Relaxed surfaces of IrO2H (Pmn21)

Miller indices refer to the conventional cell with roughly a = 3.1 Å, b = 4.4 Å, c = 5.0 Å. A slab's termination, or an adsorbate's site, needn't be the most stable one. Unless it was free, the lattice is the bulk crystal's, which may come from another functional.

A (010) slab (6 H, 6 Ir and 12 O atoms), relaxed in r2SCAN+rVV10:
24
Lattice="3.1876 0 0 0 4.9761 0 0 0 28.9115" pbc="T T F"
H 0 2.534 7.388
O 0 2.904 8.275
Ir 1.594 2.105 9.326
O 1.594 3.948 10.102
O 0 1.313 10.309
Ir 0 4.486 11.242
H 0 2.033 11.413
O 0 2.685 12.279
O 1.594 0.183 12.405
H 1.594 4.534 13.287
Ir 1.594 1.993 13.418
O 1.594 3.797 14.396
O 0 1.309 14.515
Ir 0 4.481 15.493
H 0 2.046 15.624
O 0 2.671 16.507
O 1.594 0.197 16.633
H 1.594 4.521 17.498
Ir 1.594 1.998 17.669
O 1.594 3.802 18.602
O 0 1.46 18.809
Ir 0 4.593 19.585
O 1.594 0.415 20.636
H 1.594 0.046 21.524

A (011) slab (8 H, 8 Ir and 16 O atoms), relaxed in r2SCAN+rVV10 with the first 12 atoms held:
32
Lattice="3.1876 0 0 0 6.5237 0 0 0 27.059" pbc="T T F"
O 1.594 4.905 11.532
Ir 0 6.138 11.936
Ir 1.594 2.897 11.961
O 1.594 0.867 12.362
O 0 3.094 13.243
H 1.594 0.966 13.463
H 0 4.34 13.596
O 0 5.41 13.873
O 1.594 1.11 14.75
Ir 0 2.342 15.154
Ir 1.594 5.625 15.179
O 1.594 3.595 15.58
H 0 5.466 7.082
O 0 6.381 7.407
O 1.594 2.034 8.27
Ir 1.594 0.057 8.679
Ir 0 3.179 8.728
O 1.594 4.51 9.108
O 0 0.317 9.99
H 1.594 4.648 10.146
H 0 1.33 10.253
O 0 2.672 10.701
O 0 5.833 16.461
H 1.594 3.697 16.657
H 0 0.63 16.865
O 0 1.639 17.1
O 1.594 3.873 17.94
Ir 1.594 1.961 18.437
Ir 0 5.015 18.379
O 1.594 6.354 18.904
O 0 2.43 19.566
H 1.594 6.386 19.871

A (110) slab (10 H, 10 Ir and 20 O atoms), relaxed in r2SCAN+rVV10:
40
Lattice="4.9761 0 0 0 5.2875 0 0 0 25.6872" pbc="T T F"
O 4.127 1.892 7.143
O 0.142 4.536 7.145
H 3.472 1.213 7.481
H 0.796 3.856 7.484
Ir 0.864 1.002 7.826
Ir 3.403 3.646 7.823
O 2.667 0.202 8.378
O 1.601 2.845 8.379
O 0.211 1.153 9.709
O 4.056 3.797 9.706
Ir 3.396 0.35 10.259
Ir 0.867 2.994 10.266
H 0.976 0.249 10.378
H 3.289 2.896 10.373
O 2.683 2.198 10.897
O 1.587 4.837 10.895
O 4.072 0.428 12.249
O 0.209 3.074 12.249
Ir 3.388 2.296 12.842
Ir 0.9 4.908 12.845
H 3.435 4.999 12.787
H 0.947 2.204 12.9
O 1.584 1.488 13.438
O 2.698 4.129 13.438
O 4.075 2.366 14.792
O 0.195 5.005 14.79
H 3.464 1.667 15.309
H 0.801 4.308 15.314
Ir 0.908 1.566 15.428
Ir 3.355 4.209 15.421
O 2.699 0.762 15.978
O 1.568 3.406 15.981
O 0.179 1.713 17.309
O 4.089 4.358 17.308
Ir 3.352 0.913 17.862
Ir 0.915 3.558 17.864
H 0.984 0.703 18.206
H 3.284 3.347 18.204
O 1.639 0.024 18.544
O 2.63 2.667 18.543
